Relaxed structures from a DFT study of the reaction SiH4 → SiH3* + H* (dissociative adsorption) on bare Ru(0001)

They can include metastable forms and reference structures, such as a clean host or a free molecule. Learned potentials proposed many of the starting structures, and made any amorphous part.

A slab (H4Ru64Si), relaxed in r2SCAN+rVV10 with the first 32 atoms held:
69
Lattice="10.788 0 0 -5.394 9.3427 0 0 0 25" pbc="T T F"
Ru 0 1.557 6
Ru 2.697 1.557 6
Ru 5.394 1.557 6
Ru 8.091 1.557 6
Ru -1.348 3.893 6
Ru 1.349 3.893 6
Ru 4.046 3.893 6
Ru 6.743 3.893 6
Ru -2.697 6.229 6
Ru 0 6.229 6
Ru 2.697 6.229 6
Ru 5.394 6.229 6
Ru -4.045 8.564 6
Ru -1.348 8.564 6
Ru 1.349 8.564 6
Ru 4.046 8.564 6
Ru 1.349 0.779 8.126
Ru 4.045 0.779 8.126
Ru 6.743 0.779 8.126
Ru 9.44 0.779 8.126
Ru 0 3.114 8.126
Ru 2.697 3.114 8.126
Ru 5.394 3.114 8.126
Ru 8.091 3.114 8.126
Ru -1.348 5.45 8.126
Ru 1.349 5.45 8.126
Ru 4.046 5.45 8.126
Ru 6.743 5.45 8.126
Ru -2.697 7.786 8.126
Ru 0 7.786 8.126
Ru 2.697 7.786 8.126
Ru 5.394 7.786 8.126
Ru 8.09 1.553 10.245
Ru 1.349 3.893 10.245
Ru 6.736 3.897 10.245
Ru -0.001 6.233 10.245
Ru 2.686 6.224 10.222
Ru 5.393 6.233 10.249
Ru 4.047 8.565 10.249
Ru -0.006 1.555 10.256
Ru 2.695 1.553 10.256
Ru 5.396 1.561 10.266
Ru -1.347 3.895 10.25
Ru 4.04 3.889 10.25
Ru -2.704 6.228 10.255
Ru -4.042 8.569 10.263
Ru -1.354 8.568 10.256
Ru 1.34 8.565 10.251
Ru 1.342 0.788 12.299
Ru 4.049 0.785 12.3
Ru 6.728 0.8 12.298
Ru 9.45 0.798 12.298
Ru -0.006 3.098 12.314
Ru 2.7 3.082 12.301
Ru 5.401 3.098 12.298
Ru 8.079 3.112 12.296
Ru -1.37 5.46 12.314
Ru 6.762 5.455 12.298
Ru -2.696 7.779 12.298
Ru -0.028 7.809 12.302
Ru 5.434 7.812 12.298
Ru 1.288 5.419 12.388
Ru 4.115 5.415 12.387
Ru 2.699 7.87 12.387
H 0.026 4.686 13.436
H 4.369 5.418 14.038
H 2.827 8.09 14.039
Si 2.683 6.224 14.076
H 2.656 6.207 15.559

A slab (H4Ru64Si), relaxed in r2SCAN+rVV10 with the first 32 atoms held:
69
Lattice="10.788 0 0 -5.394 9.3427 0 0 0 25" pbc="T T F"
Ru 0 1.557 6
Ru 2.697 1.557 6
Ru 5.394 1.557 6
Ru 8.091 1.557 6
Ru -1.348 3.893 6
Ru 1.349 3.893 6
Ru 4.046 3.893 6
Ru 6.743 3.893 6
Ru -2.697 6.229 6
Ru 0 6.229 6
Ru 2.697 6.229 6
Ru 5.394 6.229 6
Ru -4.045 8.564 6
Ru -1.348 8.564 6
Ru 1.349 8.564 6
Ru 4.046 8.564 6
Ru 1.349 0.779 8.126
Ru 4.045 0.779 8.126
Ru 6.743 0.779 8.126
Ru 9.44 0.779 8.126
Ru 0 3.114 8.126
Ru 2.697 3.114 8.126
Ru 5.394 3.114 8.126
Ru 8.091 3.114 8.126
Ru -1.348 5.45 8.126
Ru 1.349 5.45 8.126
Ru 4.046 5.45 8.126
Ru 6.743 5.45 8.126
Ru -2.697 7.786 8.126
Ru 0 7.786 8.126
Ru 2.697 7.786 8.126
Ru 5.394 7.786 8.126
Ru 2.695 1.544 10.23
Ru 8.088 1.558 10.25
Ru 1.339 3.89 10.241
Ru 4.051 3.888 10.234
Ru -0.014 6.236 10.23
Ru 2.694 6.239 10.236
Ru 5.404 6.236 10.222
Ru 0.001 1.565 10.255
Ru 5.388 1.566 10.256
Ru -1.343 3.893 10.256
Ru 6.73 3.894 10.256
Ru -2.699 6.222 10.268
Ru -4.054 8.569 10.268
Ru -1.345 8.568 10.267
Ru 1.351 8.558 10.257
Ru 4.039 8.557 10.256
Ru 1.334 0.763 12.298
Ru 4.054 0.763 12.299
Ru 6.734 0.779 12.299
Ru 9.437 0.777 12.297
Ru -0.046 3.092 12.305
Ru 5.429 3.092 12.307
Ru 8.083 3.119 12.298
Ru -1.372 5.449 12.298
Ru 6.759 5.451 12.299
Ru -2.699 7.788 12.301
Ru -0.011 7.806 12.299
Ru 2.691 7.834 12.307
Ru 5.401 7.803 12.3
Ru 2.686 3.055 12.381
Ru 1.288 5.478 12.383
Ru 4.096 5.487 12.395
H 2.606 2.848 14.046
H 4.491 5.75 13.972
Si 2.723 4.686 14.09
H 1.084 5.514 14.051
H 2.769 4.709 15.567

A slab (H4Ru64Si), relaxed in r2SCAN+rVV10 with the first 32 atoms held:
69
Lattice="10.788 0 0 -5.394 9.3427 0 0 0 25" pbc="T T F"
Ru 0 1.557 6
Ru 2.697 1.557 6
Ru 5.394 1.557 6
Ru 8.091 1.557 6
Ru -1.348 3.893 6
Ru 1.348 3.893 6
Ru 4.045 3.893 6
Ru 6.743 3.893 6
Ru -2.697 6.228 6
Ru 0 6.228 6
Ru 2.697 6.228 6
Ru 5.394 6.228 6
Ru -4.045 8.564 6
Ru -1.348 8.564 6
Ru 1.348 8.564 6
Ru 4.045 8.564 6
Ru 1.348 0.779 8.126
Ru 4.045 0.779 8.126
Ru 6.743 0.779 8.126
Ru 9.44 0.779 8.126
Ru 0 3.114 8.126
Ru 2.697 3.114 8.126
Ru 5.394 3.114 8.126
Ru 8.091 3.114 8.126
Ru -1.348 5.45 8.126
Ru 1.348 5.45 8.126
Ru 4.045 5.45 8.126
Ru 6.743 5.45 8.126
Ru -2.697 7.786 8.126
Ru 0 7.786 8.126
Ru 2.697 7.786 8.126
Ru 5.394 7.786 8.126
Ru -0.007 1.556 10.248
Ru 2.69 1.561 10.247
Ru 5.396 1.56 10.245
Ru 8.093 1.556 10.247
Ru -1.35 3.894 10.214
Ru 1.346 3.899 10.248
Ru 6.741 3.899 10.248
Ru -2.703 6.227 10.248
Ru 0.002 6.228 10.248
Ru -1.35 8.561 10.245
Ru 4.043 3.889 10.267
Ru 2.699 6.233 10.26
Ru 5.389 6.232 10.26
Ru -4.043 8.568 10.267
Ru 1.341 8.569 10.267
Ru 4.043 8.561 10.26
Ru 9.435 0.739 12.3
Ru 1.35 0.761 12.299
Ru 4.042 0.781 12.297
Ru 6.733 0.762 12.299
Ru 2.713 3.122 12.299
Ru 5.37 3.121 12.3
Ru 4.042 5.442 12.301
Ru 1.381 5.473 12.299
Ru 6.703 5.473 12.301
Ru -2.715 7.804 12.299
Ru 0.01 7.802 12.299
Ru 2.687 7.792 12.301
Ru 5.399 7.793 12.301
Ru 0.079 3.069 12.397
Ru 8.005 3.068 12.396
Ru -1.352 5.547 12.396
H 0.338 2.924 14.023
H 7.747 2.916 14.022
H -1.345 5.846 14.022
Si -1.353 3.895 14.053
H -1.353 3.895 15.532

A slab (H4Ru64Si), relaxed in r2SCAN+rVV10 with the first 32 atoms held:
69
Lattice="10.788 0 0 -5.394 9.3427 0 0 0 25" pbc="T T F"
Ru 0 1.557 6
Ru 2.697 1.557 6
Ru 5.394 1.557 6
Ru 8.091 1.557 6
Ru -1.348 3.893 6
Ru 1.349 3.893 6
Ru 4.046 3.893 6
Ru 6.743 3.893 6
Ru -2.697 6.229 6
Ru 0 6.229 6
Ru 2.697 6.229 6
Ru 5.394 6.229 6
Ru -4.045 8.564 6
Ru -1.348 8.564 6
Ru 1.349 8.564 6
Ru 4.046 8.564 6
Ru 1.349 0.779 8.126
Ru 4.045 0.779 8.126
Ru 6.743 0.779 8.126
Ru 9.44 0.779 8.126
Ru 0 3.114 8.126
Ru 2.697 3.114 8.126
Ru 5.394 3.114 8.126
Ru 8.091 3.114 8.126
Ru -1.348 5.45 8.126
Ru 1.349 5.45 8.126
Ru 4.046 5.45 8.126
Ru 6.743 5.45 8.126
Ru -2.697 7.786 8.126
Ru 0 7.786 8.126
Ru 2.697 7.786 8.126
Ru 5.394 7.786 8.126
Ru 5.391 1.553 10.244
Ru 1.343 3.893 10.245
Ru 6.744 3.897 10.244
Ru -2.7 6.234 10.249
Ru 0.008 6.224 10.222
Ru 2.694 6.233 10.245
Ru -1.354 8.564 10.25
Ru -0.003 1.553 10.256
Ru 2.698 1.554 10.256
Ru 8.083 1.562 10.266
Ru -1.348 3.888 10.25
Ru 4.04 3.896 10.251
Ru 5.397 6.229 10.256
Ru -4.052 8.568 10.263
Ru 1.352 8.566 10.25
Ru 4.047 8.569 10.256
Ru 1.349 0.789 12.299
Ru 4.027 0.8 12.297
Ru 6.748 0.799 12.299
Ru 9.428 0.785 12.299
Ru -0.011 3.083 12.301
Ru 2.694 3.097 12.314
Ru 5.398 3.112 12.295
Ru 8.076 3.099 12.298
Ru 4.058 5.46 12.314
Ru 6.715 5.455 12.297
Ru -2.742 7.812 12.299
Ru 2.719 7.811 12.301
Ru 5.385 7.78 12.299
Ru -1.426 5.414 12.388
Ru 1.401 5.42 12.388
Ru -0.008 7.87 12.388
H 2.671 4.688 13.433
H -1.687 5.41 14.036
H -0.131 8.097 14.037
Si 0.004 6.225 14.075
H 0.03 6.211 15.559

A slab (H4Ru64Si), relaxed in r2SCAN+rVV10 with the first 32 atoms held:
69
Lattice="10.788 0 0 -5.394 9.3427 0 0 0 25" pbc="T T F"
Ru 0 1.557 6
Ru 2.697 1.557 6
Ru 5.394 1.557 6
Ru 8.091 1.557 6
Ru -1.348 3.893 6
Ru 1.349 3.893 6
Ru 4.046 3.893 6
Ru 6.743 3.893 6
Ru -2.697 6.229 6
Ru 0 6.229 6
Ru 2.697 6.229 6
Ru 5.394 6.229 6
Ru -4.045 8.564 6
Ru -1.348 8.564 6
Ru 1.349 8.564 6
Ru 4.046 8.564 6
Ru 1.349 0.779 8.126
Ru 4.045 0.779 8.126
Ru 6.743 0.779 8.126
Ru 9.44 0.779 8.126
Ru 0 3.114 8.126
Ru 2.697 3.114 8.126
Ru 5.394 3.114 8.126
Ru 8.091 3.114 8.126
Ru -1.348 5.45 8.126
Ru 1.349 5.45 8.126
Ru 4.046 5.45 8.126
Ru 6.743 5.45 8.126
Ru -2.697 7.786 8.126
Ru 0 7.786 8.126
Ru 2.697 7.786 8.126
Ru 5.394 7.786 8.126
Ru 8.091 1.552 10.245
Ru -1.347 3.892 10.243
Ru 1.354 3.896 10.238
Ru 4.042 3.885 10.249
Ru 6.738 3.896 10.244
Ru -0.003 6.232 10.242
Ru 2.684 6.22 10.226
Ru 5.391 6.234 10.245
Ru 4.051 8.566 10.248
Ru -0.005 1.558 10.263
Ru 2.694 1.553 10.256
Ru 5.398 1.56 10.265
Ru -2.703 6.227 10.257
Ru -4.043 8.568 10.261
Ru -1.352 8.569 10.256
Ru 1.343 8.566 10.252
Ru 1.341 0.784 12.3
Ru 4.052 0.785 12.299
Ru 6.725 0.792 12.3
Ru 9.452 0.8 12.301
Ru 0.001 3.115 12.298
Ru 2.686 3.092 12.3
Ru 5.403 3.096 12.297
Ru 8.092 3.119 12.294
Ru -1.379 5.436 12.317
Ru 6.768 5.461 12.293
Ru -2.709 7.788 12.299
Ru -0.03 7.82 12.32
Ru 5.434 7.811 12.297
Ru 1.295 5.41 12.398
Ru 4.124 5.409 12.384
Ru 2.707 7.871 12.383
H -0.003 6.133 13.41
H 4.42 5.402 14.027
H 2.776 8.071 14.042
Si 2.722 6.205 14.073
H 2.684 6.199 15.555

A slab (H4Ru64Si), relaxed in r2SCAN+rVV10 with the first 32 atoms held:
69
Lattice="10.788 0 0 -5.394 9.3427 0 0 0 25" pbc="T T F"
Ru 0 1.557 6
Ru 2.697 1.557 6
Ru 5.394 1.557 6
Ru 8.091 1.557 6
Ru -1.348 3.893 6
Ru 1.349 3.893 6
Ru 4.046 3.893 6
Ru 6.743 3.893 6
Ru -2.697 6.229 6
Ru 0 6.229 6
Ru 2.697 6.229 6
Ru 5.394 6.229 6
Ru -4.045 8.564 6
Ru -1.348 8.564 6
Ru 1.349 8.564 6
Ru 4.046 8.564 6
Ru 1.349 0.779 8.126
Ru 4.045 0.779 8.126
Ru 6.743 0.779 8.126
Ru 9.44 0.779 8.126
Ru 0 3.114 8.126
Ru 2.697 3.114 8.126
Ru 5.394 3.114 8.126
Ru 8.091 3.114 8.126
Ru -1.348 5.45 8.126
Ru 1.349 5.45 8.126
Ru 4.046 5.45 8.126
Ru 6.743 5.45 8.126
Ru -2.697 7.786 8.126
Ru 0 7.786 8.126
Ru 2.697 7.786 8.126
Ru 5.394 7.786 8.126
Ru -0.003 1.545 10.233
Ru 5.387 1.555 10.248
Ru -1.361 3.888 10.24
Ru 1.352 3.895 10.24
Ru -2.711 6.236 10.232
Ru 0.002 6.233 10.239
Ru 2.709 6.238 10.219
Ru 2.689 1.56 10.256
Ru 8.089 1.563 10.254
Ru 4.035 3.892 10.253
Ru 6.745 3.892 10.254
Ru 5.394 6.224 10.259
Ru -4.042 8.568 10.266
Ru -1.351 8.559 10.256
Ru 1.342 8.559 10.253
Ru 4.039 8.57 10.258
Ru 1.355 0.763 12.299
Ru 4.038 0.778 12.301
Ru 6.737 0.771 12.295
Ru 9.419 0.753 12.295
Ru 2.721 3.093 12.307
Ru 5.381 3.12 12.296
Ru 8.038 3.087 12.3
Ru 4.067 5.437 12.319
Ru 6.706 5.45 12.295
Ru -2.71 7.805 12.299
Ru -0.009 7.821 12.307
Ru 2.695 7.815 12.319
Ru 5.399 7.791 12.299
Ru -0.016 3.065 12.374
Ru -1.404 5.469 12.374
Ru 1.359 5.46 12.368
H 2.658 6.211 13.388
H -0.181 2.904 14.053
Si 0.03 4.692 14.114
H -1.62 5.404 14.054
H 0.065 4.71 15.597

A slab (H4Ru64Si), relaxed in r2SCAN+rVV10 with the first 32 atoms held:
69
Lattice="10.788 0 0 -5.394 9.3427 0 0 0 25" pbc="T T F"
Ru 0 1.557 6
Ru 2.697 1.557 6
Ru 5.394 1.557 6
Ru 8.091 1.557 6
Ru -1.348 3.893 6
Ru 1.348 3.893 6
Ru 4.045 3.893 6
Ru 6.743 3.893 6
Ru -2.697 6.228 6
Ru 0 6.228 6
Ru 2.697 6.228 6
Ru 5.394 6.228 6
Ru -4.045 8.564 6
Ru -1.348 8.564 6
Ru 1.348 8.564 6
Ru 4.045 8.564 6
Ru 1.348 0.779 8.126
Ru 4.045 0.779 8.126
Ru 6.743 0.779 8.126
Ru 9.44 0.779 8.126
Ru 0 3.114 8.126
Ru 2.697 3.114 8.126
Ru 5.394 3.114 8.126
Ru 8.091 3.114 8.126
Ru -1.348 5.45 8.126
Ru 1.348 5.45 8.126
Ru 4.045 5.45 8.126
Ru 6.743 5.45 8.126
Ru -2.697 7.786 8.126
Ru 0 7.786 8.126
Ru 2.697 7.786 8.126
Ru 5.394 7.786 8.126
Ru 0.001 1.555 10.249
Ru 2.692 1.556 10.249
Ru 5.386 1.561 10.245
Ru 8.095 1.56 10.245
Ru 1.347 3.905 10.222
Ru -0.004 6.227 10.246
Ru 2.697 6.228 10.245
Ru -1.354 3.9 10.251
Ru 4.046 3.9 10.251
Ru 6.74 3.888 10.266
Ru -2.703 6.231 10.256
Ru 5.397 6.233 10.256
Ru -4.048 8.559 10.263
Ru -1.351 8.571 10.255
Ru 1.347 8.562 10.25
Ru 4.044 8.571 10.256
Ru 1.345 0.731 12.298
Ru 4.051 0.759 12.298
Ru 6.738 0.79 12.296
Ru 9.428 0.759 12.298
Ru 5.412 3.116 12.299
Ru 8.066 3.116 12.299
Ru 6.739 5.444 12.3
Ru -1.383 5.462 12.301
Ru 4.074 5.463 12.3
Ru -2.691 7.787 12.298
Ru -0.019 7.799 12.314
Ru 2.708 7.799 12.314
Ru 5.383 7.786 12.299
Ru -0.072 3.071 12.387
Ru 2.761 3.072 12.387
Ru 1.346 5.519 12.389
H 1.346 6.978 13.436
H -0.2 2.851 14.038
H 2.886 2.85 14.039
Si 1.345 3.907 14.076
H 1.343 3.941 15.559
